Relaxed surfaces of Ta3Al3C (Fd-3m)

Miller indices refer to the conventional cell with roughly a = 11.8 Å. A slab's termination, or an adsorbate's site, needn't be the most stable one. Unless it was free, the lattice is the bulk crystal's, which may come from another functional.

A (211) slab (60 Al, 20 C and 60 Ta atoms), relaxed in r2SCAN with the first 45 atoms held:
140
Lattice="8.299 0 0 0 20.3284 0 0 0 26.3031" pbc="T T F"
Ta 0.498 2.948 11.331
Ta 3.651 2.948 11.331
Ta 0.498 8.03 11.331
Ta 3.651 8.03 11.331
Al 0.626 14.991 11.405
Al 3.524 14.991 11.405
Al 6.224 1.439 11.519
Ta 6.224 9.724 11.666
Ta 6.224 14.806 11.666
Al 2.075 0.928 12.241
C 2.075 6.776 12.241
Al 6.224 6.776 12.241
Al 2.075 12.625 12.241
Al 2.075 16.94 12.241
C 6.224 16.94 12.241
Ta 6.224 3.828 12.817
Ta 6.224 19.074 12.817
Al 6.224 12.114 12.964
Al 0.626 18.89 13.078
Al 3.524 18.89 13.078
Ta 0.498 5.522 13.152
Ta 3.651 5.522 13.152
Ta 0.498 10.604 13.152
Ta 3.651 10.604 13.152
C 0 3.388 13.439
C 4.15 3.388 13.439
Al 0 13.552 13.439
Al 4.15 13.552 13.439
Ta 4.648 1.254 13.727
Ta 7.801 1.254 13.727
Ta 4.648 16.5 13.727
Ta 7.801 16.5 13.727
Al 4.775 8.215 13.801
Al 7.673 8.215 13.801
Al 2.075 14.991 13.915
Ta 2.075 2.948 14.062
Ta 2.075 8.03 14.062
Al 2.075 0 14.637
C 6.224 0 14.637
Al 6.224 5.848 14.637
C 2.075 10.164 14.637
Al 6.224 10.164 14.637
Al 6.224 14.48 14.637
Ta 2.075 12.298 15.213
Ta 2.075 17.38 15.213
Al 2.075 5.597 7.225
Al 6.224 19.678 7.213
Al 2.075 14.434 7.421
Al 2.075 10.194 7.485
C 2.075 19.97 7.78
Al 0.578 12.286 7.977
Al 3.571 12.286 7.977
Al 6.224 5.286 8.134
Ta 6.224 17.173 8.332
C 6.224 9.736 8.364
Ta 0.443 18.966 8.442
Ta 3.706 18.966 8.442
Al 4.765 1.316 8.472
Al 7.684 1.316 8.472
Ta 6.224 11.936 8.462
Ta 0.491 3.856 8.556
Ta 3.658 3.856 8.556
Al 0.108 6.699 8.551
Al 4.042 6.699 8.551
C 0.022 16.842 8.578
C 4.127 16.842 8.578
Ta 4.688 14.783 8.943
Ta 7.761 14.783 8.943
Al 2.075 8.165 9.026
Ta 4.318 9.813 8.964
Ta 8.13 9.813 8.964
Ta 2.075 1.165 9.253
Ta 2.075 16.469 9.303
Al 6.224 7.807 9.526
C 2.075 3.341 9.845
Al 6.224 3.261 9.756
Al 2.075 13.494 9.796
Al 6.224 19.435 9.825
C 6.224 13.544 9.85
Ta 2.075 5.498 10.466
Al 4.817 5.323 10.648
Al 7.631 5.323 10.648
Ta 2.075 10.508 10.615
Al 2.075 18.868 10.606
Ta 4.609 12.303 10.768
Ta 7.84 12.303 10.768
Ta 4.651 17.371 10.805
Ta 7.797 17.371 10.805
Al 0.007 0.071 10.942
Al 4.142 0.071 10.942
C 4.18 10.154 11.059
C 8.269 10.154 11.059
Al 2.075 5.308 15.382
Ta 4.665 3.81 15.547
Ta 7.783 3.81 15.547
Al 4.813 12.156 15.498
Al 7.635 12.156 15.498
Ta 4.737 19.032 15.542
Ta 7.711 19.032 15.542
C 0.012 16.956 15.837
C 4.138 16.956 15.837
Al 0.069 6.775 15.899
Al 4.08 6.775 15.899
Ta 0.522 9.717 16.117
Ta 3.627 9.717 16.117
Ta 0.466 14.807 16.105
Ta 3.684 14.807 16.105
Al 6.224 8.199 16.199
Al 0.643 1.396 16.278
Al 3.507 1.396 16.278
Ta 6.224 1.33 16.372
Ta 6.224 16.551 16.354
C 6.224 3.474 17.024
C 2.075 13.595 17.018
Al 2.075 3.435 17.142
Al 2.075 19.475 17.142
Al 6.224 13.559 17.311
Ta 6.224 5.675 17.452
Al 2.075 7.58 17.503
Ta 6.224 10.608 17.531
Ta 0.595 17.309 17.831
Ta 3.554 17.309 17.831
Ta 0.571 12.298 17.872
Ta 3.579 12.298 17.872
Al 0.557 5.435 18.239
Al 3.593 5.435 18.239
Al 4.616 20.138 18.199
Al 7.832 20.138 18.199
Ta 4.74 2.847 18.35
Ta 7.709 2.847 18.35
Ta 4.738 8.195 18.344
Ta 7.71 8.195 18.344
C 4.219 10.273 18.354
C 8.23 10.273 18.354
Ta 2.075 10.019 18.524
Ta 2.075 15.005 18.563
Al 6.224 17.854 18.715
Al 2.075 1.324 18.759
Al 4.839 15.145 18.849
Al 7.61 15.145 18.849

A (111) slab (24 Al, 8 C and 24 Ta atoms), relaxed in r2SCAN with the first 21 atoms held:
56
Lattice="8.299 0 0 -4.1495 7.1872 0 0 0 27.5245" pbc="T T F"
Ta -2.075 4.169 11.278
Ta -3.651 6.899 11.278
Ta -0.498 6.899 11.278
Al -0.626 2.034 12.788
Al 4.775 2.034 12.788
Al 2.075 6.712 12.788
Ta 2.075 1.773 12.972
Ta 0.498 4.504 12.972
Ta 3.651 4.504 12.972
Al -2.075 5.989 13.298
Al 0 0 14.226
Al 4.15 0 14.226
Al -2.075 3.594 14.226
C 2.075 3.594 14.226
Al 6.224 1.198 15.154
Ta 0.498 2.683 15.48
Ta 3.651 2.683 15.48
Ta 2.075 5.414 15.48
Al 2.075 0.475 15.665
Al -0.626 5.153 15.665
Al 4.775 5.153 15.665
Al 0.122 2.466 7.432
Al 4.027 2.466 7.432
Al 2.075 5.848 7.432
C -2.075 5.989 7.821
Al 2.075 3.594 8.415
Ta 2.075 0.64 8.7
Ta -0.483 5.07 8.7
Ta 4.633 5.07 8.7
Al 4.824 0.39 8.778
Al 7.624 0.39 8.778
Al 6.224 2.814 8.778
Ta 0.542 2.709 10.481
Ta 3.607 2.709 10.481
Ta 2.075 5.363 10.481
C 2.075 1.174 10.813
Al 6.224 1.198 10.804
C -0.02 4.803 10.813
C 4.17 4.803 10.813
Ta 4.622 0.273 17.133
Ta 7.826 0.273 17.133
Ta 6.224 3.048 17.133
C -0.003 2.394 17.588
C 4.152 2.394 17.588
C 2.075 5.992 17.588
Al -2.075 5.989 17.717
Ta 2.075 1.82 18.083
Ta 0.539 4.48 18.083
Ta 3.61 4.48 18.083
Ta -0.689 1.998 19.537
Ta 4.839 1.998 19.537
Ta 2.075 6.785 19.537
Al -2.075 4.38 19.779
Al -3.468 6.794 19.779
Al -0.681 6.794 19.779
Al 2.075 3.594 20.102

A (110) slab (36 Al, 12 C and 36 Ta atoms), relaxed in r2SCAN with the first 28 atoms held:
84
Lattice="8.299 0 0 0 11.7366 0 0 0 25.8995" pbc="T T F"
Al 2.075 5.426 11.6
Al 6.224 6.311 11.6
Ta 4.648 1.467 11.727
Ta 7.801 1.467 11.727
Ta 0.498 10.27 11.727
Ta 3.651 10.27 11.727
Al 2.075 2.934 12.225
C 6.224 2.934 12.225
C 2.075 8.802 12.225
Al 6.224 8.802 12.225
Ta 4.648 4.401 12.724
Ta 7.801 4.401 12.724
Ta 0.498 7.335 12.724
Ta 3.651 7.335 12.724
Al 2.075 0.442 12.851
Al 6.224 11.294 12.851
Al 0 0 14.3
Al 4.15 0 14.3
Ta 6.224 2.172 14.3
Al 0.626 2.492 14.3
Al 3.524 2.492 14.3
Ta 2.075 5.106 14.3
C 0 5.868 14.3
C 4.15 5.868 14.3
Ta 6.224 6.63 14.3
Al 4.775 9.245 14.3
Al 7.673 9.245 14.3
Ta 2.075 9.565 14.3
Al 2.075 5.339 7.162
Al 6.224 6.398 7.162
Al 2.075 0.441 7.401
Al 6.224 11.296 7.401
Ta 4.68 4.35 7.79
Ta 7.769 4.35 7.79
Ta 0.53 7.386 7.79
Ta 3.619 7.386 7.79
Al 2.075 2.863 7.874
C 6.224 2.898 7.935
C 2.075 8.838 7.935
Al 6.224 8.874 7.874
Ta 4.714 1.473 8.618
Ta 7.734 1.473 8.618
Ta 0.565 10.263 8.618
Ta 3.585 10.263 8.618
Al 0 5.868 10.016
Al 4.15 5.868 10.016
C 0 0 10.147
C 4.15 0 10.147
Al 0.685 3.375 10.107
Al 3.464 3.375 10.107
Al 4.835 8.361 10.107
Al 7.614 8.361 10.107
Ta 2.075 0.715 10.192
Ta 6.224 3.622 10.168
Ta 2.075 8.115 10.168
Ta 6.224 11.022 10.192
Al 2.075 0.437 15.709
Al 6.224 11.3 15.709
Ta 4.704 4.441 15.821
Ta 7.744 4.441 15.821
Ta 0.555 7.296 15.821
Ta 3.595 7.296 15.821
C 6.224 2.919 16.342
C 2.075 8.818 16.342
Al 2.075 2.926 16.471
Al 6.224 8.811 16.471
Ta 4.64 1.496 16.946
Ta 7.808 1.496 16.946
Ta 0.491 10.24 16.946
Ta 3.659 10.24 16.946
Al 2.075 5.383 17.111
Al 6.224 6.353 17.111
Ta 6.224 3.792 18.21
Ta 2.075 7.945 18.21
Ta 2.075 0.681 18.304
Ta 6.224 11.055 18.304
C 0 0 18.378
C 4.15 0 18.378
Al 0 5.868 18.586
Al 4.15 5.868 18.586
Al 0.663 3.305 18.684
Al 3.487 3.305 18.684
Al 4.812 8.431 18.684
Al 7.636 8.431 18.684

A (211) slab (60 Al, 20 C and 60 Ta atoms), relaxed in r2SCAN with the first 52 atoms held:
140
Lattice="8.299 0 0 0 20.3284 0 0 0 26.8786" pbc="T T F"
Ta 0.498 2.948 11.331
Ta 3.651 2.948 11.331
Ta 0.498 8.03 11.331
Ta 3.651 8.03 11.331
Al 0.626 14.991 11.405
Al 3.524 14.991 11.405
Al 6.224 1.439 11.519
Ta 6.224 9.724 11.666
Ta 6.224 14.806 11.666
Al 2.075 0.928 12.241
C 2.075 6.776 12.241
Al 6.224 6.776 12.241
Al 2.075 12.625 12.241
Al 2.075 16.94 12.241
C 6.224 16.94 12.241
Ta 6.224 3.828 12.817
Ta 6.224 19.074 12.817
Al 6.224 12.114 12.964
Al 0.626 18.89 13.078
Al 3.524 18.89 13.078
Ta 0.498 5.522 13.152
Ta 3.651 5.522 13.152
Ta 0.498 10.604 13.152
Ta 3.651 10.604 13.152
C 0 3.388 13.439
C 4.15 3.388 13.439
Al 0 13.552 13.439
Al 4.15 13.552 13.439
Ta 4.648 1.254 13.727
Ta 7.801 1.254 13.727
Ta 4.648 16.5 13.727
Ta 7.801 16.5 13.727
Al 4.775 8.215 13.801
Al 7.673 8.215 13.801
Al 2.075 14.991 13.915
Ta 2.075 2.948 14.062
Ta 2.075 8.03 14.062
Al 2.075 0 14.637
C 6.224 0 14.637
Al 6.224 5.848 14.637
C 2.075 10.164 14.637
Al 6.224 10.164 14.637
Al 6.224 14.48 14.637
Ta 2.075 12.298 15.213
Ta 2.075 17.38 15.213
Al 2.075 5.338 15.36
Ta 4.648 3.828 15.547
Ta 7.801 3.828 15.547
Al 4.775 12.114 15.474
Al 7.673 12.114 15.474
Ta 4.648 19.074 15.547
Ta 7.801 19.074 15.547
Al 6.224 19.69 7.212
Al 2.075 5.687 7.285
C 2.075 19.98 7.777
Al 0.668 12.035 8.077
Al 3.481 12.035 8.077
Al 6.224 5.305 8.16
Ta 6.224 12.124 8.304
Ta 6.224 17.174 8.322
Ta 0.456 18.951 8.43
Ta 3.694 18.951 8.43
Al 4.755 1.329 8.48
Al 7.694 1.329 8.48
Ta 0.476 3.903 8.561
Ta 3.673 3.903 8.561
C 0.053 16.809 8.554
C 4.097 16.809 8.554
Al 0.19 6.815 8.677
Al 3.959 6.815 8.677
Al 2.075 8.607 8.678
Ta 4.741 14.808 9.005
Ta 7.707 14.808 9.005
Ta 4.781 9.836 9.075
Ta 7.668 9.836 9.075
Ta 2.075 1.165 9.255
Ta 2.075 16.502 9.361
Al 2.075 13.581 9.621
Al 6.224 7.637 9.75
C 2.075 3.329 9.828
Al 6.224 3.266 9.759
Al 6.224 19.428 9.814
C 6.224 13.502 9.879
Ta 2.075 5.465 10.507
Ta 2.075 10.599 10.463
Al 2.075 18.881 10.61
Al 4.818 5.325 10.657
Al 7.63 5.325 10.657
Ta 4.613 12.299 10.786
Ta 7.835 12.299 10.786
Ta 4.652 17.37 10.799
Ta 7.796 17.37 10.799
Al 0.004 0.069 10.941
Al 4.146 0.069 10.941
C 0.002 10.148 11.057
C 4.147 10.148 11.057
Al 0.064 6.763 15.897
Al 4.085 6.763 15.897
C 0.018 16.962 15.856
C 4.132 16.962 15.856
Ta 0.528 9.692 16.117
Ta 3.621 9.692 16.117
Ta 0.485 14.829 16.14
Ta 3.664 14.829 16.14
Al 0.661 1.446 16.217
Al 3.489 1.446 16.217
Al 6.224 8.182 16.19
Ta 6.224 1.294 16.417
Ta 6.224 16.57 16.351
C 2.075 13.553 17.005
C 6.224 3.443 17.055
Al 2.075 3.496 17.095
Al 2.075 19.422 17.096
Al 6.224 13.449 17.208
Ta 6.224 5.651 17.448
Al 2.075 7.558 17.502
Ta 6.224 10.574 17.528
Ta 0.561 12.26 17.872
Ta 3.588 12.26 17.872
Al 6.224 18.889 17.877
Ta 0.426 17.269 17.971
Ta 3.724 17.269 17.971
Al 0.553 5.447 18.235
Al 3.596 5.447 18.235
Al 4.235 0.033 18.286
Al 8.213 0.033 18.286
Ta 4.631 2.88 18.333
Ta 7.817 2.88 18.333
Ta 4.736 8.17 18.34
Ta 7.713 8.17 18.34
C 4.218 10.241 18.357
C 8.23 10.241 18.357
Ta 2.075 9.985 18.527
Ta 2.075 14.882 18.629
Al 2.075 1.496 18.73
Al 4.796 14.814 18.827
Al 7.652 14.814 18.827
C 2.075 16.898 19.071
Al 6.224 16.864 19.325
Al 6.224 1.112 19.594

A (311) slab (36 Al, 12 C and 36 Ta atoms), relaxed in r2SCAN with the first 31 atoms held:
84
Lattice="8.299 0 0 -4.1495 13.7624 0 0 0 26.5342" pbc="T T F"
Al 2.075 6.007 11.789
Ta 0.498 10.46 11.777
Ta 3.651 10.46 11.777
Al 2.075 0.626 12.007
C 6.224 0.626 12.007
Al 0 7.507 12.007
Al 4.15 7.507 12.007
Ta -0.498 4.554 12.237
Ta 4.648 4.554 12.237
Al -2.075 9.006 12.224
Al 2.075 8.629 13.025
Ta -2.075 11.585 13.087
Ta 0.498 13.312 13.121
Ta 3.651 13.312 13.121
Al 0.626 2.314 13.292
Al 3.524 2.314 13.292
Ta 6.224 2.177 13.581
Al 2.075 4.379 13.776
C 6.224 4.379 13.776
C 0 11.26 13.776
C 4.15 11.26 13.776
Ta 6.224 6.581 13.971
Al 0.626 6.444 14.261
Al 3.524 6.444 14.261
Ta -0.498 9.209 14.431
Ta 4.648 9.209 14.431
Al 2.075 0.129 14.527
Ta 2.075 10.935 14.466
Ta -0.498 4.204 15.316
Ta 4.648 4.204 15.316
Al 2.075 13.514 15.328
Al 2.075 12.491 7.327
Al 6.224 1.781 8.21
Al 6.224 6.261 8.31
Al -2.075 12.267 8.255
Ta 0.593 3.151 8.433
Ta 3.556 3.151 8.433
Al 4.315 0.07 8.491
Al 8.133 0.07 8.491
Ta 0.479 10.935 8.868
Ta 3.67 10.935 8.868
Al -0.526 8.35 9.254
Al 4.676 8.35 9.254
Al 2.075 1.096 9.376
Ta 0.481 5.715 9.619
Ta 3.669 5.715 9.619
Ta 6.224 3.957 9.766
Al -2.075 10.478 10.143
Ta 2.075 8.389 10.161
C 2.075 10.579 10.224
C 0.018 3.726 10.313
C 4.131 3.726 10.313
Ta 2.075 12.777 10.523
Al -3.477 12.684 10.698
Al -0.672 12.684 10.698
Ta 4.698 1.682 10.905
Ta 7.75 1.682 10.905
Al 6.224 6.441 10.911
Ta 2.075 3.376 11.025
Al -0.053 1.249 15.571
Al 4.203 1.249 15.571
C -2.075 8.174 15.571
Al 2.075 2.706 15.67
Al 2.075 8.093 15.711
Ta -0.418 12.042 15.81
Ta 4.567 12.042 15.81
Ta 2.075 5.276 16.557
Ta -0.569 7.034 16.605
Ta 4.719 7.034 16.605
Al 6.224 2.348 16.929
Ta -2.075 9.91 16.854
Al 0.633 9.699 17.064
Al 3.516 9.699 17.064
Al 2.075 11.803 17.242
C -2.075 12.019 17.167
Ta 2.075 0.429 17.346
C 0.075 5.125 17.436
C 4.075 5.125 17.436
Ta 6.224 4.903 17.64
Ta 0.548 3.018 17.823
Ta 3.602 3.018 17.823
Al 4.857 0.232 17.894
Al 7.592 0.232 17.894
C 2.075 2.069 18.746

A (331) slab (48 Al, 16 C and 48 Ta atoms), relaxed in r2SCAN with the first 48 atoms held:
112
Lattice="8.299 0 0 4.1495 18.0873 0 0 0 26.6668" pbc="T T F"
Ta 6.224 0.21 11.139
Al 2.075 6.566 11.13
Al 8.925 15.753 11.739
Al 11.823 15.753 11.739
Ta 3.651 8.682 11.786
Ta 8.797 8.682 11.786
Ta 6.224 15.442 11.812
Ta 4.648 2.742 12.162
Ta 7.801 2.742 12.162
Al 2.075 4.284 12.311
C 6.224 4.284 12.311
Al 4.15 13.327 12.311
Al 8.299 13.327 12.311
Ta 4.648 5.826 12.459
Ta 7.801 5.826 12.459
Ta 10.374 11.213 12.809
Ta 4.648 17.973 12.835
Ta 7.801 17.973 12.835
Al 4.775 10.902 12.882
Al 7.673 10.902 12.882
Al 2.075 2.002 13.491
Ta 6.224 8.358 13.482
Al 10.374 14.091 13.619
Al 6.224 1.141 13.694
C 4.15 7.616 13.657
C 8.299 7.616 13.657
C 6.224 16.659 13.657
Al 10.374 16.659 13.657
Ta 2.075 6.874 13.832
Al 6.224 13.229 13.822
Al 3.524 4.329 14.431
Al 8.925 4.329 14.431
Ta 6.224 4.018 14.505
Ta 4.648 15.346 14.479
Ta 7.801 15.346 14.479
Ta 3.651 9.405 14.855
Ta 8.797 9.405 14.855
Al 4.15 1.904 15.003
Al 8.299 1.904 15.003
Al 6.224 10.948 15.003
C 10.374 10.948 15.003
Ta 3.651 12.49 15.152
Ta 8.797 12.49 15.152
Ta 4.648 6.549 15.528
Ta 7.801 6.549 15.528
Ta 6.224 17.877 15.501
Al 8.925 17.566 15.575
Al 11.823 17.566 15.575
Ta 4.685 4.692 7.759
Ta 7.764 4.692 7.759
Al 6.224 6.994 7.917
Al 2.075 3.264 8.076
Al 2.075 0.765 8.176
C 6.224 3.348 8.17
Al 2.075 5.917 8.269
Al 10.374 18.039 8.353
Al 4.803 9.275 8.778
Al 7.645 9.275 8.778
Ta 4.716 2.081 9.126
Ta 7.733 2.081 9.126
Al 6.224 11.977 9.235
Ta 2.075 8.711 9.29
Al 10.374 15.802 9.437
C 6.224 15.714 9.481
Al 4.171 6.741 9.623
Al 8.277 6.741 9.623
Ta 4.74 14.22 9.71
Ta 7.708 14.22 9.71
Ta 4.721 17.271 9.788
Ta 7.727 17.271 9.788
Ta 6.224 4.628 10.145
Al 3.487 4.253 10.164
Al 8.962 4.253 10.164
Ta 3.681 11.277 10.28
Ta 8.767 11.277 10.28
Al 10.374 13.396 10.391
Ta 2.075 1.646 10.829
Al 6.224 7.471 10.932
C 4.155 0.95 10.956
C 8.293 0.95 10.956
Al 6.224 10.022 10.989
C 10.374 9.983 10.953
Ta 10.374 14.94 16.127
Al 2.075 2.645 16.246
C 6.224 5.174 16.341
Al 6.224 8.705 16.278
Al 6.224 1.67 16.486
Al 2.075 5.251 16.453
Al 2.075 7.803 16.48
Ta 6.224 13.612 16.461
C 4.12 14.208 16.459
C 8.329 14.208 16.459
Ta 10.374 10.527 17.023
Ta 4.653 3.881 17.267
Ta 7.795 3.881 17.267
Al 4.798 11.127 17.29
Al 7.651 11.127 17.29
Ta 4.797 16.004 17.34
Ta 7.652 16.004 17.34
Ta 0.518 0.983 17.73
Ta 3.632 0.983 17.73
Al 4.143 8.586 17.831
Al 8.305 8.586 17.831
C 6.224 17.544 17.857
Ta 6.224 6.445 17.96
Al 10.374 17.435 18.001
Al 3.498 6.065 18.535
Al 8.95 6.065 18.535
Ta 2.075 3.38 18.725
Ta 6.224 2.128 19.024
C 4.133 2.657 19.005
C 8.315 2.657 19.005

A (111) slab (24 Al, 8 C and 24 Ta atoms), relaxed in r2SCAN with the first 18 atoms held:
56
Lattice="8.299 0 0 -4.1495 7.1872 0 0 0 28.4523" pbc="T T F"
Al -0.626 2.034 12.788
Al 4.775 2.034 12.788
Al 2.075 6.712 12.788
Ta 2.075 1.773 12.972
Ta 0.498 4.504 12.972
Ta 3.651 4.504 12.972
Al -2.075 5.989 13.298
Al 0 0 14.226
Al 4.15 0 14.226
Al -2.075 3.594 14.226
C 2.075 3.594 14.226
Al 6.224 1.198 15.154
Ta 0.498 2.683 15.48
Ta 3.651 2.683 15.48
Ta 2.075 5.414 15.48
Al 2.075 0.475 15.665
Al -0.626 5.153 15.665
Al 4.775 5.153 15.665
C -2.075 5.989 7.754
Al 2.075 3.594 8.343
Al 4.873 0.418 8.757
Al 7.575 0.418 8.757
Al 6.224 2.758 8.757
Ta 2.075 0.505 8.874
Ta -0.6 5.138 8.874
Ta 4.749 5.138 8.874
Ta 0.509 2.69 10.367
Ta 3.64 2.69 10.367
Ta 2.075 5.401 10.367
Al 6.224 1.198 10.799
C 2.075 1.198 10.857
C 0 4.791 10.857
C 4.149 4.791 10.857
Ta -2.075 4.169 11.265
Ta -3.651 6.9 11.265
Ta -0.498 6.9 11.265
Ta 4.623 0.274 17.161
Ta 7.825 0.274 17.161
Ta 6.224 3.046 17.161
C -0.009 2.391 17.614
C 4.158 2.391 17.614
C 2.075 5.999 17.614
Al -2.075 5.989 17.667
Ta 2.075 1.785 18
Ta 0.508 4.498 18
Ta 3.641 4.498 18
Ta -0.513 2.099 19.656
Ta 4.663 2.099 19.656
Al -2.075 4.339 19.705
Ta 2.075 6.582 19.656
Al -3.504 6.814 19.705
Al -0.646 6.814 19.705
Al 2.075 3.594 19.976
Al 2.075 1.373 20.983
Al 0.151 4.704 20.983
Al 3.998 4.704 20.983
